Relaxed structures from a DFT study of gaseous SOF2; name: thionyl fluoride

They can include metastable forms and fragments. An ion may have rearranged or come apart. Learned potentials proposed many of the starting structures.

The neutral form of SOF2 (2 F, 1 O and 1 S atoms, singlet), relaxed in ωB97X-D3(BJ):
4
pbc="F F F"
S 0.496 0.032 -0.137
O 0.359 0.957 0.931
F -0.166 -1.327 0.359
F -0.689 0.338 -1.152

The cation of SOF2 (2 F, 1 O and 1 S atoms, charge +1, doublet), relaxed in ωB97X-D3(BJ):
4
pbc="F F F"
S 0.362 0.024 -0.098
O 0.404 0.993 0.936
F -0.122 -1.336 0.345
F -0.644 0.319 -1.183

The anion of SOF2 (2 F, 1 O and 1 S atoms, charge -1, doublet), relaxed in ωB97X-D3(BJ):
4
pbc="F F F"
S -0.156 0.162 -0.136
O 0.714 -0.747 0.625
F 0.093 1.642 0.942
F -0.652 -1.057 -1.431
